Relaxed structures from a DFT study of the etch step (*Ge)2(*SiF)GeF + HF(g) → (*Ge)(*SiF)GeF2 + *GeH (HF breaking the Ge-Ge back bond) on Si0.5Ge0.5(100)-(2×1), with one F on each dimer atom

They can include metastable forms and reference structures, such as a clean host or a free molecule. Learned potentials proposed many of the starting structures, and made any amorphous part.

A slab (F9Ge28H17Si28), relaxed in r2SCAN+rVV10 with the first 32 atoms held:
82
Lattice="11.0667 0 0 0 11.0667 0 0 0 25" pbc="T T F"
H 3.598 0.842 6.015
H 9.121 0.841 6.005
H 4.704 1.916 6.021
H 10.257 1.954 6.036
H 0.807 3.582 6.037
H 6.372 3.599 6.016
H 1.93 4.685 6.029
H 7.483 4.721 6.046
H 9.133 6.326 6.044
H 3.584 6.371 6
H 4.724 7.489 6.036
H 10.237 7.505 6.044
H 0.831 9.102 6.049
H 6.342 9.119 6.042
H 1.928 10.234 6.016
H 7.467 10.225 6.018
Ge 2.767 0 6.959
Ge 8.3 0 6.959
Si 0 2.767 6.959
Ge 5.533 2.767 6.959
Ge 2.767 5.533 6.959
Si 8.3 5.533 6.959
Si 0 8.3 6.959
Si 5.533 8.3 6.959
Si 1.383 1.383 8.343
Ge 6.917 1.383 8.343
Si 4.15 4.15 8.343
Ge 9.683 4.15 8.343
Si 1.383 6.917 8.343
Si 6.917 6.917 8.343
Ge 4.15 9.683 8.343
Ge 9.683 9.683 8.343
Si 2.728 2.805 9.673
Si 0.047 5.516 9.703
Ge 5.539 5.527 9.725
Ge 2.752 8.28 9.738
Si 8.261 8.302 9.686
Si 5.544 11.054 9.716
Ge 0 0.041 9.763
Ge 8.327 2.745 9.785
Ge 4.119 1.393 11.003
Ge 9.665 6.903 10.997
Si 1.367 4.126 11.119
Si 6.933 4.156 11.08
Si 1.402 9.698 11.065
Si 9.707 1.398 11.215
Ge 4.159 6.917 11.205
Ge 6.91 9.672 11.151
Ge 5.544 2.768 12.412
Si 8.285 5.54 12.38
Ge 11.059 8.324 12.387
Si 2.767 11.059 12.377
Ge 8.331 0 12.619
Si 0.031 2.766 12.552
Ge 2.729 5.487 12.593
Si 5.537 8.31 12.606
Si 1.418 1.299 13.818
Si 6.949 6.849 13.835
Si 4.113 9.762 13.83
Ge 9.659 4.216 13.861
Ge 1.304 6.95 13.936
Si 9.769 9.649 13.903
Ge 6.84 1.39 13.975
Ge 4.205 4.108 13.963
Ge 8.819 7.767 15.031
Si 5.001 0.424 15.14
Ge 3.26 2.166 15.1
Ge 7.764 3.328 15.128
Si 6.042 5.098 15.124
Si 10.548 6.019 15.146
Ge 2.255 8.886 15.069
Si 0.487 10.61 15.084
F 8.169 10.795 16.149
F 5.7 5.544 16.616
H 8.156 9.961 16.593
F 0.151 11.017 16.587
F 5.299 11.051 16.64
F 2.756 2.553 16.723
F 10.88 5.631 16.653
F 8.319 8.304 16.662
F 2.722 8.505 16.707
F 8.233 3.015 16.774

A slab (F9Ge28H17Si28), relaxed in r2SCAN+rVV10 with the first 32 atoms held:
82
Lattice="11.0667 0 0 0 11.0667 0 0 0 25" pbc="T T F"
H 3.598 0.842 6.015
H 9.121 0.841 6.005
H 4.704 1.916 6.021
H 10.257 1.954 6.036
H 0.807 3.582 6.037
H 6.372 3.599 6.016
H 1.93 4.685 6.029
H 7.483 4.721 6.046
H 9.133 6.326 6.044
H 3.584 6.371 6
H 4.724 7.489 6.036
H 10.237 7.505 6.044
H 0.831 9.102 6.049
H 6.342 9.119 6.042
H 1.928 10.234 6.016
H 7.467 10.225 6.018
Ge 2.767 0 6.959
Ge 8.3 0 6.959
Si 0 2.767 6.959
Ge 5.533 2.767 6.959
Ge 2.767 5.533 6.959
Si 8.3 5.533 6.959
Si 0 8.3 6.959
Si 5.533 8.3 6.959
Si 1.383 1.383 8.343
Ge 6.917 1.383 8.343
Si 4.15 4.15 8.343
Ge 9.683 4.15 8.343
Si 1.383 6.917 8.343
Si 6.917 6.917 8.343
Ge 4.15 9.683 8.343
Ge 9.683 9.683 8.343
Si 2.724 2.806 9.668
Si 0.046 5.519 9.706
Ge 5.538 5.531 9.721
Ge 2.748 8.282 9.742
Si 8.263 8.299 9.686
Si 5.548 11.05 9.716
Ge 0.005 0.039 9.764
Ge 8.329 2.742 9.785
Ge 4.109 1.387 10.989
Ge 9.666 6.907 11.007
Si 1.371 4.129 11.12
Si 6.933 4.161 11.069
Si 1.394 9.693 11.078
Si 9.712 1.395 11.213
Ge 4.162 6.92 11.206
Ge 6.916 9.666 11.154
Ge 5.524 2.778 12.379
Si 8.281 5.538 12.381
Ge 11.043 8.334 12.415
Si 2.772 11.054 12.378
Si 0.038 2.761 12.548
Ge 2.731 5.493 12.593
Si 5.545 8.304 12.612
Ge 8.347 11.055 12.618
Si 1.429 1.299 13.815
Si 6.968 6.855 13.845
Si 4.123 9.761 13.834
Ge 6.83 1.397 13.911
Ge 9.679 4.225 13.853
Ge 1.308 6.953 13.942
Ge 4.212 4.111 13.958
Si 9.765 9.658 13.957
Si 5.02 0.437 15.122
Ge 3.27 2.169 15.094
Ge 7.759 3.323 15.059
Si 6.047 5.104 15.126
Si 10.547 6.033 15.148
Ge 8.809 7.776 15.096
Ge 2.265 8.887 15.074
Si 0.507 10.621 15.103
F 8.499 0.297 16.167
F 5.382 0.033 16.619
H 8.47 1.129 16.612
F 5.707 5.509 16.627
F 10.882 5.606 16.646
F 0.245 11.055 16.613
F 2.775 2.553 16.721
F 8.229 2.79 16.699
F 8.305 8.124 16.726
F 2.735 8.503 16.709

A slab (F9Ge28H17Si28), relaxed in r2SCAN+rVV10 with the first 32 atoms held:
82
Lattice="11.0667 0 0 0 11.0667 0 0 0 25" pbc="T T F"
H 3.598 0.842 6.015
H 9.121 0.841 6.005
H 4.704 1.916 6.021
H 10.257 1.954 6.036
H 0.807 3.582 6.037
H 6.372 3.599 6.016
H 1.93 4.685 6.029
H 7.483 4.721 6.046
H 9.133 6.326 6.044
H 3.584 6.371 6
H 4.724 7.489 6.036
H 10.237 7.505 6.044
H 0.831 9.102 6.049
H 6.342 9.119 6.042
H 1.928 10.234 6.016
H 7.467 10.225 6.018
Ge 2.767 0 6.959
Ge 8.3 0 6.959
Si 0 2.767 6.959
Ge 5.533 2.767 6.959
Ge 2.767 5.533 6.959
Si 8.3 5.533 6.959
Si 0 8.3 6.959
Si 5.533 8.3 6.959
Si 1.383 1.383 8.343
Ge 6.917 1.383 8.343
Si 4.15 4.15 8.343
Ge 9.683 4.15 8.343
Si 1.383 6.917 8.343
Si 6.917 6.917 8.343
Ge 4.15 9.683 8.343
Ge 9.683 9.683 8.343
Si 2.73 2.804 9.673
Si 0.049 5.515 9.704
Ge 5.535 5.528 9.721
Ge 2.749 8.282 9.742
Si 8.261 8.305 9.682
Si 5.544 11.053 9.718
Ge 0.004 0.038 9.764
Ge 8.33 2.742 9.785
Ge 4.114 1.387 11.006
Ge 9.666 6.911 10.99
Si 1.369 4.121 11.121
Si 6.933 4.16 11.068
Si 1.401 9.7 11.078
Si 9.717 1.4 11.213
Ge 4.158 6.917 11.206
Ge 6.909 9.667 11.153
Si 2.759 0 12.396
Ge 5.539 2.777 12.401
Si 8.277 5.552 12.36
Ge 11.059 8.317 12.397
Si 0.039 2.759 12.558
Ge 2.731 5.483 12.593
Si 5.536 8.305 12.609
Ge 8.346 11.058 12.611
Ge 9.665 4.235 13.819
Si 6.959 6.853 13.833
Si 4.113 9.757 13.831
Si 1.412 1.3 13.854
Ge 6.841 1.387 13.946
Ge 1.305 6.938 13.945
Si 9.77 9.64 13.919
Ge 4.207 4.104 13.969
Si 5.007 0.426 15.127
Ge 3.265 2.166 15.12
Ge 7.771 3.342 15.06
Si 6.043 5.106 15.123
Si 10.533 6.019 15.14
Ge 8.807 7.771 15.069
Ge 2.259 8.875 15.073
Si 0.49 10.596 15.105
F 10.833 2.608 16.069
F 5.382 0.001 16.617
H 10.029 2.686 16.558
F 5.718 5.525 16.625
F 10.844 5.606 16.645
F 0.141 10.921 16.624
F 8.374 2.964 16.7
F 8.307 8.188 16.689
F 2.732 8.495 16.708
F 2.848 2.548 16.765

A slab (F9Ge28H17Si28), relaxed in r2SCAN+rVV10 with the first 32 atoms held:
82
Lattice="11.0667 0 0 0 11.0667 0 0 0 25" pbc="T T F"
H 3.598 0.842 6.015
H 9.121 0.841 6.005
H 4.704 1.916 6.021
H 10.257 1.954 6.036
H 0.807 3.582 6.037
H 6.372 3.599 6.016
H 1.93 4.685 6.029
H 7.483 4.721 6.046
H 9.133 6.326 6.044
H 3.584 6.371 6
H 4.724 7.489 6.036
H 10.237 7.505 6.044
H 0.831 9.102 6.049
H 6.342 9.119 6.042
H 1.928 10.234 6.016
H 7.467 10.225 6.018
Ge 2.767 0 6.959
Ge 8.3 0 6.959
Si 0 2.767 6.959
Ge 5.533 2.767 6.959
Ge 2.767 5.533 6.959
Si 8.3 5.533 6.959
Si 0 8.3 6.959
Si 5.533 8.3 6.959
Si 1.383 1.383 8.343
Ge 6.917 1.383 8.343
Si 4.15 4.15 8.343
Ge 9.683 4.15 8.343
Si 1.383 6.917 8.343
Si 6.917 6.917 8.343
Ge 4.15 9.683 8.343
Ge 9.683 9.683 8.343
Si 2.727 2.806 9.672
Si 0.046 5.519 9.704
Ge 5.539 5.526 9.725
Ge 2.751 8.278 9.738
Si 8.263 8.3 9.687
Si 5.547 11.052 9.714
Ge 0.001 0.042 9.764
Ge 8.327 2.744 9.785
Ge 4.118 1.388 10.995
Ge 9.661 6.902 11.004
Si 1.365 4.127 11.118
Si 6.936 4.16 11.08
Si 1.396 9.692 11.066
Si 9.714 1.405 11.215
Ge 4.16 6.918 11.205
Ge 6.911 9.669 11.153
Ge 5.535 2.772 12.401
Si 8.286 5.535 12.39
Ge 11.054 8.324 12.398
Si 2.768 11.053 12.367
Ge 8.34 -0.001 12.613
Si 0.031 2.774 12.558
Ge 2.723 5.492 12.589
Si 5.541 8.306 12.608
Si 1.422 1.298 13.801
Si 6.962 6.857 13.838
Si 4.116 9.76 13.825
Ge 9.672 4.227 13.88
Ge 1.302 6.949 13.944
Si 9.768 9.652 13.921
Ge 6.85 1.406 13.955
Ge 4.213 4.124 13.961
Si 5.022 0.423 15.122
Ge 3.278 2.156 15.053
Ge 7.772 3.336 15.129
Si 6.052 5.108 15.126
Ge 8.808 7.782 15.075
Ge 2.26 8.886 15.069
Si 0.5 10.619 15.083
Si 10.543 6.039 15.163
F 0.253 2.916 16.058
F 5.357 0.005 16.622
H 1.049 2.811 16.555
F 5.688 5.534 16.618
F 0.179 11.029 16.589
F 2.683 2.526 16.698
F 10.882 5.707 16.681
F 8.301 8.208 16.689
F 2.728 8.516 16.708
F 8.169 2.961 16.781

A slab (F9Ge28H17Si28), relaxed in r2SCAN+rVV10 with the first 32 atoms held:
82
Lattice="11.0667 0 0 0 11.0667 0 0 0 25" pbc="T T F"
H 3.598 0.842 6.015
H 9.121 0.841 6.005
H 4.704 1.916 6.021
H 10.257 1.954 6.036
H 0.807 3.582 6.037
H 6.372 3.599 6.016
H 1.93 4.685 6.029
H 7.483 4.721 6.046
H 9.133 6.326 6.044
H 3.584 6.371 6
H 4.724 7.489 6.036
H 10.237 7.505 6.044
H 0.831 9.102 6.049
H 6.342 9.119 6.042
H 1.928 10.234 6.016
H 7.467 10.225 6.018
Ge 2.767 0 6.959
Ge 8.3 0 6.959
Si 0 2.767 6.959
Ge 5.533 2.767 6.959
Ge 2.767 5.533 6.959
Si 8.3 5.533 6.959
Si 0 8.3 6.959
Si 5.533 8.3 6.959
Si 1.383 1.383 8.343
Ge 6.917 1.383 8.343
Si 4.15 4.15 8.343
Ge 9.683 4.15 8.343
Si 1.383 6.917 8.343
Si 6.917 6.917 8.343
Ge 4.15 9.683 8.343
Ge 9.683 9.683 8.343
Si 2.717 2.808 9.684
Si 0.04 5.516 9.71
Ge 5.547 5.526 9.726
Ge 2.754 8.28 9.739
Si 8.271 8.277 9.675
Si 5.54 11.059 9.708
Ge 0.002 0.051 9.761
Ge 8.331 2.748 9.786
Ge 4.126 1.406 11.007
Ge 9.66 6.891 11.024
Si 1.337 4.121 11.142
Si 6.958 4.174 11.088
Ge 6.9 9.637 11.097
Si 1.405 9.711 11.057
Si 9.705 1.402 11.219
Ge 4.164 6.911 11.204
Si 2.766 0.008 12.375
Ge 5.568 2.789 12.402
Si 8.279 5.541 12.443
Ge 0.005 8.332 12.374
Ge 8.337 10.993 12.533
Si 11.057 2.769 12.614
Ge 2.729 5.48 12.582
Si 5.539 8.322 12.592
Si 1.426 1.307 13.832
Ge 6.814 1.275 13.838
Si 4.11 9.768 13.818
Ge 4.208 4.093 13.948
Si 6.961 6.913 13.857
Ge 1.332 6.976 13.905
Si 9.775 9.648 13.887
Ge 9.662 4.272 13.979
H 7.779 2.122 14.669
Si 5.018 0.406 15.128
Ge 3.281 2.157 15.111
Ge 8.836 7.816 15.105
Ge 2.265 8.893 15.057
Si 0.491 10.61 15.071
Si 5.856 5.298 15.166
Si 10.615 6.109 15.184
Ge 7.89 4.069 15.729
F 5.259 5.901 16.514
F 0.092 5.735 16.629
F 0.137 11.012 16.572
F 5.405 11.048 16.609
F 2.8 2.551 16.737
F 8.323 8.364 16.673
F 2.729 8.517 16.693
F 8.503 5.351 16.782
F 7.832 2.776 16.875

A slab (F9Ge28H17Si28), relaxed in r2SCAN+rVV10 with the first 32 atoms held:
82
Lattice="11.0667 0 0 0 11.0667 0 0 0 25" pbc="T T F"
H 3.598 0.842 6.015
H 9.121 0.841 6.006
H 4.704 1.916 6.021
H 10.257 1.954 6.036
H 0.807 3.582 6.037
H 6.372 3.599 6.017
H 1.93 4.685 6.029
H 7.483 4.721 6.046
H 9.133 6.326 6.044
H 3.584 6.371 6
H 4.724 7.488 6.036
H 10.237 7.505 6.044
H 0.831 9.102 6.049
H 6.342 9.119 6.042
H 1.928 10.234 6.017
H 7.467 10.225 6.018
Ge 2.767 0 6.959
Ge 8.3 0 6.959
Si 0 2.767 6.959
Ge 5.533 2.767 6.959
Ge 2.767 5.533 6.959
Si 8.3 5.533 6.959
Si 0 8.3 6.959
Si 5.533 8.3 6.959
Si 1.383 1.383 8.343
Ge 6.917 1.383 8.343
Si 4.15 4.15 8.343
Ge 9.683 4.15 8.343
Si 1.383 6.917 8.343
Si 6.917 6.917 8.343
Ge 4.15 9.683 8.343
Ge 9.683 9.683 8.343
Si 2.751 2.795 9.66
Si 0.039 5.524 9.696
Ge 5.538 5.523 9.725
Ge 2.75 8.278 9.74
Si 8.257 8.31 9.699
Si 5.546 11.057 9.722
Ge 11.06 0.039 9.763
Ge 8.325 2.74 9.786
Ge 4.13 1.394 11.02
Ge 9.649 6.895 11.01
Si 1.399 4.137 11.062
Si 6.92 4.139 11.082
Si 1.388 9.692 11.063
Si 9.714 1.408 11.219
Ge 4.167 6.92 11.205
Ge 6.914 9.698 11.179
Si 8.269 5.505 12.383
Ge 11.036 8.328 12.396
Si 2.765 11.044 12.365
Si 0.103 2.772 12.477
Ge 5.532 2.786 12.454
Ge 2.706 5.498 12.568
Si 5.548 8.304 12.61
Ge 8.338 0.041 12.674
Si 1.424 1.294 13.79
Ge 9.773 4.233 13.76
Si 6.97 6.839 13.833
Si 4.09 9.734 13.816
Ge 1.286 6.95 13.932
Si 9.755 9.638 13.939
Ge 4.133 4.114 13.967
Ge 6.794 1.412 14.05
H 8.937 3.217 14.544
Ge 3.23 2.146 15.127
Ge 8.813 7.749 15.09
Ge 2.24 8.877 15.066
Si 0.487 10.62 15.073
Si 4.946 0.377 15.152
Si 5.839 5.273 15.171
Si 10.555 6.003 15.155
Ge 6.996 3.202 15.769
F 5.306 5.951 16.51
F 10.907 5.576 16.643
F 5.291 10.902 16.606
F 0.148 11.063 16.565
F 2.634 2.539 16.71
F 8.304 8.149 16.707
F 2.701 8.5 16.702
F 8.344 3.288 16.849
F 5.74 2.61 16.853
